Relaxed point defects in TaLu4C4 (C2/m)

Each is one defect in a periodic cell, named by the atoms that it adds and removes. Nearby atoms may have rearranged, and its site needn't be the most stable one. Unless it was free, the lattice is the bulk crystal's, which may come from another functional.

O in place of one C atom (C31Lu32OTa8, net moment 5.7 μB), relaxed in r2SCAN:
72
Lattice="0.9968 6.735 -6.7017 -0.9968 6.735 6.7017 11.1324 -5.0513 6.6904" pbc="T T T"
C 0.51 6.737 -3.363
C 0.503 3.369 -3.35
Lu 2.904 3.375 -2.884
Lu 2.919 6.764 -2.895
C 5.239 3.347 -2.552
Lu 7.537 3.378 -2.358
Lu 0.367 1.68 -1.656
Lu 0.37 5.05 -1.656
Lu 0.363 8.428 -1.651
C 2.775 1.678 -1.289
C 2.819 5.059 -1.291
C 2.811 8.432 -1.289
Ta 5.064 1.729 -0.975
Ta 5.021 5.085 -0.99
C 7.263 1.693 -0.601
C 7.284 5.07 -0.589
Lu 9.624 1.664 -0.271
O 0 0.002 0
C 0.005 6.737 0.001
C 0.014 10.132 0.01
Lu 2.466 6.742 0.243
Lu 2.468 10.114 0.249
Lu 2.471 3.357 0.264
C 4.865 3.351 0.58
C 4.859 6.726 0.582
Ta 7.097 3.363 0.989
Ta 7.104 6.705 0.961
C 9.348 3.343 1.27
Lu 11.767 0.007 1.647
Lu 11.791 3.361 1.646
Lu 4.604 5.049 2.349
Lu 4.59 1.68 2.352
Lu 4.608 8.412 2.351
C 6.897 5.051 2.531
C 6.893 8.443 2.538
C 6.896 1.711 2.563
Lu 9.217 1.68 2.872
Lu 9.236 5.063 2.889
C -0.494 3.37 3.352
Lu 1.904 3.359 3.803
Lu 1.922 6.742 3.821
C 4.243 6.713 4.13
C 4.246 -0.02 4.153
C 4.242 3.374 4.163
Lu 6.531 0.011 4.342
Lu 6.536 3.374 4.344
Lu 6.549 6.743 4.341
Lu -0.651 5.063 5.047
C 1.792 5.08 5.424
Ta 4.036 1.717 5.732
Ta 4.042 5.058 5.704
C 6.28 1.697 6.11
C 6.275 5.073 6.113
Lu 8.671 -1.693 6.443
Lu 8.674 1.68 6.449
Lu 8.668 5.065 6.429
C 11.124 -1.709 6.683
Lu 1.518 6.759 6.965
C 3.855 3.353 7.281
C 3.876 6.73 7.295
Ta 6.119 3.337 7.684
Ta 6.076 6.694 7.666
C 8.328 -0.009 7.982
C 8.32 3.364 7.984
C 8.364 6.744 7.983
Lu 10.776 -0.006 8.344
Lu 10.77 3.372 8.349
Lu 3.604 5.045 9.051
C 5.9 5.075 9.245
Lu 8.221 1.66 9.588
Lu 8.235 5.047 9.577
C 10.628 1.686 10.055
